Relaxed structures from a DFT study of an O vacancy near the interface of amorphous HfO2 on amorphous In3GaZn2O8

They can include metastable forms and reference structures, such as a clean host or a free molecule. Learned potentials proposed many of the starting structures, and made any amorphous part.

A reaction's end (Ga10H2Hf40In30O159Zn20, charge +2), relaxed in r2SCAN:
261
Lattice="11 0 0 0 11 0 0 0 26.6804" pbc="T T T"
O 4.304 5.761 0.325
In 1.705 9.284 0.286
O 5.068 0.002 0.508
Ga 0.828 4.092 0.744
O 3.463 8.284 0.72
O 10.49 5.399 0.891
In 9.624 1.835 0.969
Zn 5.067 1.875 1.08
O 0.39 7.799 1.126
O 6.98 5.307 1.428
Zn 6.894 7.407 1.426
O 7.404 9.665 1.482
O 8.843 7.352 1.585
In 9.617 9.391 1.813
O 0.563 2.624 1.908
O 0.702 10.219 1.934
O 1.925 5.054 1.992
In 4.845 9.522 1.983
In 1.857 0.967 2.051
In 3.651 6.509 2.124
Zn 7.22 0.4 2.341
In 8.868 5.27 2.33
O 3.562 2.17 2.411
Ga 0.725 6.47 2.406
O 9.23 0.404 2.49
O 6.407 2.259 2.524
Zn 5.928 4.112 2.477
O 9.125 3.203 2.757
O 5.374 7.617 2.76
O 3.124 10.419 2.969
Zn 3.018 3.802 3.308
O 2.112 7.342 3.298
O 4.59 5.023 3.473
O 5.782 10.698 3.572
O 10.504 5.907 3.659
Zn 4.27 0.891 3.819
In 1.556 9.244 3.768
O 10.279 9.086 3.909
Zn 7.753 2.426 3.972
In 10.973 3.423 3.975
O 0.691 1.294 4.244
O 7.886 5.624 4.229
In 9.959 0.128 4.533
In 5.766 6.58 4.666
In 9.239 7.371 4.682
O 1.85 3.899 4.821
O 7.278 8.091 4.885
O 8.015 0.677 4.954
In 6.642 9.935 5.358
O 3.502 1.373 5.464
O 9.784 3.659 5.648
O 7.052 3.083 5.673
O 3.853 6.891 5.736
Ga 8.078 4.647 5.844
O 1.873 9.195 5.832
In 1.542 1.307 6.215
In 2.61 5.245 6.228
O 6.306 5.481 6.347
O 4.745 9.707 6.375
O 10.711 0.078 6.529
O 9.89 7.969 6.557
Ga 3.395 8.434 6.614
Zn 5.488 3.575 6.84
Ga 4.243 0.428 6.87
In 7.632 1.433 6.97
Zn 0.31 9.199 6.981
O 7.476 10.358 7.232
O 5.565 1.561 7.409
O 8.801 5.345 7.435
O 3.808 4.18 7.497
O 1.002 5.555 7.459
In 10.546 4.007 7.679
O 2.716 0.369 7.869
O 0.847 2.317 7.937
Ga 9.137 7.085 7.939
O 9.078 2.322 8.104
Zn 6.449 6.034 8.148
O 2.972 8.086 8.427
In 10.334 0.592 8.576
O 6.363 4.052 8.783
O 7.541 7.572 8.76
O 0.522 9.749 8.883
Zn 1.407 6.685 8.988
In 7.037 9.684 9.12
O 10.398 7.026 9.287
Zn 5.409 1.308 9.406
Zn 2.116 2.032 9.379
In 4.359 4.438 9.53
In 2.64 9.932 9.472
O 4.933 10.388 9.632
O 7.272 1.179 9.726
In 8.02 3.342 9.78
O 10.028 4.254 9.812
O 5.333 6.39 9.766
O 9.073 10.033 9.753
O 3.997 2.444 9.909
O 2.694 5.625 10.193
Ga 10.516 8.784 10.267
O 10.442 1.218 10.536
In 3.748 7.361 10.667
O 1.322 7.904 10.743
O 2.299 0.499 10.76
Ga 9.793 5.911 10.802
In 6.986 7.045 11.044
O 1.655 2.989 11.177
O 7.996 5.254 11.212
O 6.6 9.069 11.162
In 8.54 0.575 11.261
O 9.156 7.659 11.339
In 10.619 3.051 11.628
O 3.507 9.139 11.631
Ga 5.124 10.127 11.593
O 8.505 2.69 11.796
Zn 0.748 0.373 11.859
In 3.552 1.929 11.948
In 2.075 4.82 12.066
O 10.83 9.667 12.078
O 4.059 4.042 12.155
O 10.907 5.248 12.171
O 5.422 0.902 12.289
O 5.266 6.742 12.509
In 1.336 8.276 12.8
Zn 8.084 4.219 12.94
O 8.018 10.699 13.034
In 9.126 8.819 13.088
O 10.83 1.504 13.188
Ga 4.995 5.089 13.293
O 2.249 6.424 13.481
O 2.643 0.958 13.595
O 5.202 9.838 13.668
O 1.272 3.855 13.925
O 6.427 4.087 13.856
O 10.651 7.512 13.94
Zn 5.803 8 13.933
O 7.678 7.746 14.029
Hf 6.356 0.411 14.202
Zn 3.348 10.267 14.271
O 9.337 4.563 14.372
Hf 0.115 5.588 14.366
Zn 9.783 0.779 14.722
Hf 1.235 2.015 14.687
O 2.201 8.71 14.713
O 4.358 5.242 15.082
O 5.202 1.967 15.305
O 8.077 0.421 15.394
Zn 8.461 6.795 15.429
Hf 3.088 6.896 15.406
O 0.457 10.936 15.39
O 4.856 7.92 15.646
O 10.519 2.454 15.747
Hf 5.9 3.912 15.816
O 1.536 5.711 15.996
O 5.831 10.693 16.141
O 2.583 2.42 16.233
O 7.22 5.42 16.162
O 3.073 10.621 16.238
O 7.557 2.779 16.327
O 10.051 5.972 16.257
Hf 9.26 3.914 16.394
Hf 1.281 9.681 16.638
Hf 4.263 1.014 16.852
O 7.582 7.836 17.034
Hf 5.767 8.884 17.151
Hf 7.786 0.919 17.307
O 2.449 7.786 17.312
O 10.749 8.287 17.374
O 10.994 4.123 17.692
Hf 0.607 6.425 17.698
O 9.442 10.655 17.669
Hf 1.842 3.328 17.861
O 5.569 4.286 17.936
Hf 7.027 5.983 18.109
O 8.495 4.614 18.237
O 5.931 1.299 18.277
O 9.206 2.037 18.302
Hf 8.979 8.775 18.344
O 5.246 7.327 18.388
O 1.289 10.654 18.437
O 4.442 9.916 18.453
O 7.174 9.973 18.49
O 3.443 2.059 18.577
O 2.148 5.112 18.749
O 0.919 2.066 19.1
Hf 10.458 0.534 19.231
O 8.252 7.129 19.419
Hf 3.531 8.142 19.353
Hf 5.242 2.944 19.48
Hf 9.926 3.662 19.485
O 10.634 5.903 19.518
O 1.465 7.71 19.748
H 5.736 5.999 19.912
Hf 2.494 0.709 20.012
O 9.976 9.445 19.995
Hf 5.875 10.623 20.006
H 6.319 5.654 20.254
O 6.889 2.764 20.451
O 4.564 1.091 20.639
O 3.609 6.573 20.645
O 9.828 1.917 20.725
Hf 1.482 5.754 20.654
O 2.716 9.739 20.691
O 8.675 4.574 20.761
O 5.059 9.01 20.871
O 0.657 0.182 20.976
O 0.447 3.972 21.011
O 4.356 3.793 21.097
Hf 9.254 6.417 21.114
Hf 0.694 9.083 21.195
O 7.314 10.703 21.333
O 2.324 1.947 21.644
O 0.072 6.995 21.89
Hf 0.33 2.135 22.087
Hf 7.502 3.603 22.127
O 8 7.662 22.081
Hf 4.329 5.555 22.302
O 6.36 5.266 22.422
O 2.209 5.64 22.539
Hf 4.152 2.169 22.645
Hf 3.889 9.166 22.586
Hf 8.197 9.583 22.649
O 1.956 8.583 22.8
O 10.211 9.428 22.78
O 4.214 0.064 23.071
O 8.789 5.359 23.098
O 6.191 2.377 23.217
O 8.92 2.626 23.295
O 4.789 7.414 23.263
O 4.004 4.044 23.619
O 0.612 0.678 23.718
O 0.454 3.256 23.803
Hf 7.23 6.651 23.83
Hf 1.312 6.9 23.836
O 7.261 8.711 24.245
O 8.617 10.957 24.231
O 3.207 1.834 24.528
Hf 9.745 4.201 24.548
Hf 7.525 1.717 24.695
Hf 10.497 10.261 24.695
O 3.733 9.228 24.832
O 6.125 0.221 24.919
O 10.898 5.929 24.893
O 5.717 5.816 24.995
O 2.796 6.321 25.011
O 0.579 8.518 25.236
Hf 4.121 0.136 25.264
Hf 1.179 1.891 25.28
O 8.023 3.55 25.462
O 8.362 6.338 25.505
Hf 3.855 4.326 25.607
Hf 4.454 7.412 25.617
Hf 7.268 9.916 26.093
O 10.847 0.564 26.202
O 10.59 3.119 26.188
O 9.276 9.175 26.217
O 5.283 3.15 26.343
O 2.161 3.522 26.276
Zn 6.749 4.716 26.301
Hf 10.007 7.133 26.362
O 2.387 0.335 26.511
O 6.046 8.291 26.536
O 7.938 0.984 26.629

A reaction's end (Ga10H2Hf40In30O159Zn20, charge +2), relaxed in r2SCAN:
261
Lattice="11 0 0 0 11 0 0 0 26.6804" pbc="T T T"
O 4.342 5.734 0.318
In 1.718 9.269 0.294
O 5.086 10.981 0.496
Ga 0.831 4.088 0.742
O 3.477 8.264 0.717
O 10.495 5.394 0.889
In 9.617 1.831 0.961
Zn 5.076 1.857 1.069
O 0.388 7.794 1.127
O 6.991 5.291 1.421
Zn 6.899 7.391 1.417
O 7.41 9.66 1.475
O 8.846 7.343 1.579
In 9.624 9.382 1.808
O 0.566 2.621 1.907
O 0.713 10.208 1.939
O 1.931 5.048 1.99
In 4.854 9.508 1.98
In 1.855 0.962 2.066
In 3.661 6.492 2.107
Zn 7.229 0.388 2.344
In 8.874 5.265 2.328
O 3.568 2.161 2.402
Ga 0.733 6.465 2.404
O 9.239 0.396 2.482
O 6.409 2.245 2.518
Zn 5.929 4.1 2.465
O 9.127 3.197 2.753
O 5.383 7.602 2.754
O 3.135 10.409 2.966
Zn 3.023 3.791 3.308
O 2.126 7.334 3.289
O 4.596 5.011 3.467
O 5.79 10.685 3.57
O 10.513 5.898 3.658
Zn 4.284 0.885 3.809
In 1.568 9.233 3.768
O 10.283 9.077 3.906
Zn 7.755 2.423 3.965
In 10.975 3.423 3.97
O 0.7 1.291 4.235
O 7.893 5.622 4.226
In 9.969 0.122 4.526
In 5.768 6.572 4.66
In 9.244 7.366 4.683
O 1.855 3.885 4.825
O 8.023 0.674 4.943
O 7.281 8.081 4.891
In 6.649 9.928 5.356
O 3.515 1.376 5.453
O 9.785 3.656 5.644
O 7.051 3.08 5.664
O 3.86 6.886 5.739
Ga 8.077 4.644 5.84
O 1.879 9.182 5.83
In 1.552 1.327 6.205
In 2.611 5.243 6.228
O 6.305 5.473 6.344
O 4.751 9.706 6.374
O 10.724 0.083 6.52
O 9.89 7.975 6.556
Ga 3.402 8.43 6.615
Zn 5.486 3.572 6.846
Ga 4.251 0.43 6.861
In 7.638 1.435 6.953
Zn 0.317 9.201 6.978
O 7.49 10.361 7.223
O 5.573 1.56 7.408
O 8.799 5.351 7.428
O 0.997 5.562 7.45
O 3.804 4.178 7.501
In 10.543 4.012 7.674
O 2.719 0.381 7.852
O 0.849 2.327 7.933
Ga 9.129 7.093 7.935
O 9.075 2.325 8.1
Zn 6.442 6.032 8.142
O 2.97 8.091 8.43
In 10.337 0.591 8.562
O 6.356 4.05 8.785
O 7.531 7.58 8.754
O 0.53 9.752 8.881
Zn 1.39 6.684 8.986
In 7.042 9.702 9.113
O 10.385 7.03 9.288
Zn 5.415 1.311 9.407
Zn 2.115 2.05 9.377
In 4.348 4.445 9.539
In 2.646 9.954 9.454
O 4.932 10.385 9.61
O 7.279 1.163 9.729
O 9.083 10.029 9.743
In 8.016 3.337 9.775
O 10.029 4.258 9.809
O 5.32 6.397 9.751
O 3.999 2.446 9.904
O 2.674 5.631 10.19
Ga 10.521 8.786 10.273
O 10.444 1.222 10.518
In 3.726 7.375 10.637
O 2.303 0.519 10.748
Ga 9.78 5.915 10.797
O 1.303 7.899 10.75
In 6.977 7.065 11.019
O 1.655 3.009 11.189
O 7.982 5.263 11.184
O 6.617 9.1 11.164
In 8.555 0.557 11.259
O 9.144 7.662 11.346
In 10.616 3.052 11.609
O 3.494 9.155 11.607
Ga 5.115 10.128 11.575
Zn 0.751 0.37 11.835
O 8.504 2.688 11.794
In 3.563 1.948 11.944
O 4.047 4.077 12.12
In 2.048 4.848 12.081
O 10.823 9.671 12.083
O 5.433 0.895 12.248
O 10.863 5.252 12.194
O 5.255 6.815 12.47
In 1.354 8.322 12.803
Zn 8.095 4.233 12.915
In 9.118 8.778 13.114
O 8.085 10.694 13.06
O 10.825 1.495 13.158
Ga 4.989 5.156 13.224
O 2.235 6.466 13.467
O 2.64 0.992 13.586
O 5.203 9.855 13.678
O 6.433 4.203 13.805
Zn 5.803 8.018 13.948
O 1.216 3.892 13.952
O 10.664 7.541 13.96
O 7.669 7.69 14.069
Hf 6.363 0.43 14.179
Zn 3.381 10.344 14.332
O 9.266 4.601 14.432
Hf 0.07 5.627 14.387
Zn 9.774 0.694 14.654
Hf 1.207 2.021 14.661
O 2.239 8.767 14.72
O 4.324 5.311 14.993
O 5.236 1.978 15.097
O 8.065 0.498 15.397
Hf 3.091 6.941 15.388
O 0.471 10.937 15.38
Zn 8.324 6.7 15.518
O 10.447 2.398 15.687
Hf 5.827 3.935 15.746
O 4.855 7.975 15.673
O 1.488 5.824 15.974
O 2.501 2.43 16.208
O 5.841 10.783 16.161
O 9.966 5.939 16.347
O 3.118 10.747 16.295
O 7.507 2.86 16.411
Hf 9.319 3.833 16.391
O 6.943 5.499 16.411
Hf 1.362 9.742 16.645
Hf 4.325 1.248 16.81
O 7.576 7.948 17.053
Hf 5.741 8.996 17.153
Hf 7.777 0.936 17.321
O 2.495 7.826 17.338
O 4.731 3.493 17.406
O 10.787 8.312 17.373
O 0.07 4.095 17.65
Hf 0.622 6.448 17.722
O 9.461 10.698 17.652
Hf 1.979 3.337 17.889
O 5.919 1.275 18.31
O 9.216 2.079 18.311
O 8.429 4.534 18.322
Hf 6.962 6.227 18.273
Hf 9.029 8.834 18.313
O 5.285 7.357 18.436
O 4.458 9.869 18.518
O 7.196 10.027 18.502
O 1.28 10.677 18.466
O 3.341 1.904 18.642
H 7.844 3.82 18.632
O 2.167 5.164 18.75
O 0.888 2.131 19.117
Hf 10.476 0.548 19.237
H 5.917 4.877 19.256
Hf 5.167 2.968 19.433
O 8.33 7.158 19.432
Hf 3.519 8.147 19.359
Hf 10.148 3.636 19.525
O 10.655 5.837 19.524
O 1.438 7.705 19.741
O 9.98 9.48 19.989
Hf 5.891 10.656 20.029
Hf 2.497 0.665 20.057
O 6.883 2.755 20.343
O 4.575 1.109 20.672
O 9.866 1.918 20.745
Hf 1.522 5.769 20.676
O 3.603 6.59 20.654
O 2.72 9.696 20.704
O 8.798 4.492 20.772
O 5.094 9.038 20.924
O 0.653 0.162 20.999
O 4.292 3.762 21.087
O 0.545 3.958 21.061
Hf 9.279 6.364 21.156
Hf 0.685 9.074 21.211
O 7.346 10.733 21.343
O 2.322 1.907 21.685
O 0.081 6.971 21.891
Hf 7.496 3.569 22.03
Hf 0.346 2.097 22.134
O 8.025 7.654 22.066
O 6.397 5.274 22.309
Hf 4.373 5.537 22.256
Hf 4.154 2.163 22.644
O 2.247 5.652 22.557
Hf 3.903 9.145 22.599
Hf 8.205 9.576 22.639
O 1.956 8.566 22.806
O 10.22 9.412 22.788
O 4.193 0.052 23.081
O 8.799 5.368 23.087
O 6.205 2.367 23.172
O 8.916 2.631 23.269
O 4.809 7.387 23.273
O 4.041 4.048 23.606
O 0.626 0.661 23.74
O 0.461 3.241 23.824
Hf 7.231 6.646 23.806
Hf 1.336 6.887 23.858
O 7.263 8.703 24.23
O 8.626 10.953 24.222
O 3.222 1.845 24.544
Hf 9.74 4.189 24.536
Hf 7.527 1.716 24.667
Hf 10.496 10.246 24.71
O 3.751 9.207 24.836
O 6.127 0.22 24.901
O 10.901 5.915 24.889
O 5.736 5.783 24.966
O 2.798 6.307 25.047
O 0.584 8.506 25.245
Hf 4.124 0.126 25.258
Hf 1.188 1.879 25.305
O 8.034 3.535 25.461
O 8.364 6.334 25.487
Hf 3.867 4.302 25.593
Hf 4.477 7.388 25.607
Hf 7.265 9.917 26.087
O 10.849 0.551 26.215
O 10.592 3.112 26.19
O 9.273 9.165 26.211
O 5.298 3.128 26.329
O 2.168 3.515 26.281
Zn 6.756 4.703 26.293
Hf 10.007 7.12 26.356
O 2.394 0.32 26.509
O 6.061 8.273 26.527
O 7.94 0.976 26.609

A reaction's end (Ga10H2Hf40In30O159Zn20, charge +2), relaxed in r2SCAN:
261
Lattice="11 0 0 0 11 0 0 0 26.6804" pbc="T T T"
O 4.305 5.76 0.325
In 1.706 9.284 0.286
O 5.07 0.003 0.507
Ga 0.83 4.093 0.744
O 3.465 8.284 0.72
O 10.492 5.399 0.891
In 9.626 1.835 0.968
Zn 5.069 1.876 1.08
O 0.392 7.799 1.126
O 6.982 5.307 1.428
Zn 6.895 7.407 1.426
O 7.406 9.665 1.482
O 8.845 7.353 1.584
In 9.618 9.392 1.813
O 0.565 2.624 1.907
O 0.704 10.219 1.934
O 1.926 5.054 1.992
In 4.848 9.522 1.983
In 1.86 0.968 2.05
In 3.653 6.509 2.124
Zn 7.222 0.4 2.34
In 8.87 5.27 2.329
O 3.565 2.171 2.411
Ga 0.727 6.47 2.406
O 9.232 0.404 2.49
O 6.41 2.26 2.523
Zn 5.93 4.112 2.48
O 9.127 3.203 2.756
O 5.376 7.617 2.76
O 3.126 10.419 2.969
Zn 3.02 3.802 3.307
O 2.114 7.343 3.298
O 4.592 5.024 3.474
O 5.785 10.699 3.572
O 10.506 5.907 3.659
Zn 4.273 0.891 3.819
In 1.559 9.245 3.767
O 10.281 9.086 3.909
Zn 7.756 2.426 3.972
In 10.976 3.423 3.975
O 0.693 1.295 4.244
O 7.888 5.625 4.229
In 9.962 0.128 4.533
In 5.768 6.581 4.666
In 9.242 7.371 4.682
O 1.852 3.9 4.82
O 7.281 8.091 4.885
O 8.018 0.678 4.954
In 6.645 9.936 5.358
O 3.505 1.375 5.464
O 9.786 3.659 5.648
O 7.055 3.083 5.672
O 3.856 6.893 5.736
Ga 8.08 4.648 5.844
O 1.876 9.197 5.831
In 1.544 1.306 6.214
In 2.612 5.247 6.227
O 6.309 5.482 6.347
O 4.748 9.709 6.375
O 10.713 0.079 6.529
O 9.893 7.971 6.556
Ga 3.397 8.436 6.614
Zn 5.49 3.577 6.839
Ga 4.247 0.43 6.869
In 7.635 1.434 6.969
Zn 0.313 9.2 6.981
O 7.479 10.36 7.232
O 5.568 1.564 7.409
O 8.804 5.347 7.434
O 3.811 4.181 7.495
O 1.004 5.556 7.458
In 10.549 4.008 7.678
O 2.719 0.371 7.868
O 0.85 2.318 7.937
Ga 9.14 7.087 7.938
O 9.08 2.324 8.104
Zn 6.452 6.036 8.147
O 2.973 8.088 8.427
In 10.337 0.594 8.575
O 6.365 4.054 8.782
O 7.543 7.573 8.76
O 0.525 9.751 8.884
Zn 1.409 6.687 8.987
In 7.04 9.685 9.119
O 10.4 7.028 9.287
Zn 5.412 1.312 9.406
Zn 2.118 2.035 9.379
In 4.361 4.44 9.528
In 2.644 9.935 9.471
O 4.936 10.391 9.631
O 7.274 1.181 9.726
In 8.022 3.344 9.779
O 10.03 4.256 9.812
O 5.335 6.393 9.765
O 9.075 10.035 9.753
O 3.999 2.446 9.909
O 2.696 5.627 10.193
Ga 10.518 8.785 10.267
O 10.444 1.22 10.536
In 3.749 7.362 10.669
O 1.323 7.905 10.744
O 2.301 0.501 10.759
Ga 9.795 5.913 10.801
In 6.987 7.046 11.043
O 1.656 2.991 11.177
O 7.997 5.256 11.212
O 6.601 9.07 11.161
In 8.543 0.578 11.26
O 9.158 7.661 11.338
In 10.62 3.053 11.628
O 3.509 9.142 11.629
Ga 5.126 10.129 11.592
O 8.507 2.692 11.796
Zn 0.75 0.375 11.859
In 3.553 1.931 11.947
In 2.076 4.823 12.066
O 10.831 9.67 12.078
O 4.059 4.044 12.156
O 10.908 5.251 12.171
O 5.423 0.904 12.288
O 5.266 6.743 12.509
In 1.335 8.278 12.801
Zn 8.085 4.221 12.939
O 8.017 10.7 13.033
In 9.126 8.821 13.087
O 10.831 1.506 13.188
Ga 4.995 5.091 13.293
O 2.25 6.426 13.482
O 2.643 0.96 13.594
O 5.203 9.84 13.667
O 1.272 3.857 13.925
O 6.428 4.09 13.855
O 10.65 7.514 13.94
Zn 5.804 8.002 13.932
O 7.678 7.747 14.028
Hf 6.357 0.412 14.201
Zn 3.349 10.268 14.271
O 9.337 4.566 14.373
Hf 0.116 5.59 14.366
Zn 9.785 0.78 14.723
Hf 1.236 2.017 14.686
O 2.201 8.712 14.713
O 4.359 5.244 15.082
O 5.202 1.969 15.305
O 8.078 0.422 15.393
Zn 8.461 6.796 15.428
Hf 3.089 6.898 15.406
O 0.459 10.938 15.39
O 4.857 7.923 15.645
O 10.52 2.456 15.746
Hf 5.9 3.914 15.815
O 1.536 5.713 15.996
O 5.832 10.695 16.142
O 2.584 2.421 16.233
O 7.22 5.421 16.162
O 3.074 10.623 16.238
O 7.557 2.78 16.326
O 10.051 5.973 16.258
Hf 9.261 3.915 16.393
Hf 1.282 9.683 16.638
Hf 4.264 1.016 16.852
O 7.583 7.837 17.033
Hf 5.768 8.885 17.15
Hf 7.787 0.919 17.307
O 2.45 7.787 17.312
O 10.75 8.288 17.374
O 10.995 4.124 17.692
Hf 0.607 6.426 17.698
O 9.442 10.656 17.669
Hf 1.842 3.329 17.861
O 5.569 4.286 17.935
Hf 7.028 5.984 18.108
O 8.495 4.615 18.236
O 5.932 1.3 18.277
O 9.207 2.038 18.301
Hf 8.98 8.776 18.344
O 5.246 7.328 18.387
O 1.29 10.655 18.437
O 4.443 9.917 18.453
O 7.174 9.974 18.49
O 3.444 2.06 18.577
O 2.148 5.113 18.749
O 0.919 2.067 19.1
Hf 10.459 0.535 19.231
O 8.252 7.13 19.419
Hf 3.532 8.143 19.353
Hf 5.243 2.945 19.48
Hf 9.926 3.663 19.485
O 10.634 5.904 19.518
O 1.465 7.711 19.747
H 5.733 5.988 19.911
Hf 2.495 0.709 20.011
O 9.977 9.446 19.995
Hf 5.875 10.624 20.006
H 6.321 5.654 20.256
O 6.89 2.765 20.451
O 4.564 1.091 20.639
O 3.609 6.573 20.645
O 9.828 1.918 20.724
Hf 1.482 5.754 20.654
O 2.716 9.74 20.691
O 8.675 4.575 20.76
O 5.059 9.01 20.871
O 0.657 0.183 20.975
O 0.447 3.973 21.01
O 4.356 3.793 21.097
Hf 9.255 6.418 21.114
Hf 0.694 9.084 21.194
O 7.314 10.704 21.334
O 2.324 1.948 21.644
O 0.073 6.995 21.89
Hf 0.33 2.135 22.087
Hf 7.502 3.603 22.127
O 8.001 7.662 22.081
Hf 4.329 5.556 22.302
O 6.36 5.267 22.421
O 2.21 5.641 22.538
Hf 4.152 2.169 22.645
Hf 3.889 9.166 22.586
Hf 8.197 9.583 22.649
O 1.956 8.584 22.8
O 10.211 9.428 22.78
O 4.215 0.065 23.071
O 8.789 5.359 23.097
O 6.192 2.378 23.217
O 8.921 2.627 23.296
O 4.79 7.415 23.263
O 4.005 4.045 23.619
O 0.613 0.679 23.718
O 0.454 3.257 23.802
Hf 7.231 6.651 23.83
Hf 1.313 6.901 23.836
O 7.262 8.711 24.245
O 8.618 10.958 24.232
O 3.208 1.835 24.527
Hf 9.745 4.202 24.548
Hf 7.525 1.717 24.695
Hf 10.498 10.261 24.695
O 3.733 9.229 24.832
O 6.126 0.221 24.919
O 10.899 5.929 24.893
O 5.718 5.816 24.994
O 2.797 6.321 25.01
O 0.58 8.518 25.236
Hf 4.122 0.137 25.264
Hf 1.179 1.892 25.28
O 8.024 3.551 25.462
O 8.364 6.337 25.505
Hf 3.856 4.326 25.607
Hf 4.455 7.413 25.618
Hf 7.269 9.916 26.093
O 10.848 0.564 26.202
O 10.591 3.119 26.188
O 9.277 9.175 26.217
O 5.285 3.149 26.341
O 2.162 3.522 26.275
Zn 6.75 4.716 26.302
Hf 10.008 7.134 26.362
O 2.388 0.335 26.511
O 6.047 8.291 26.536
O 7.938 0.985 26.629
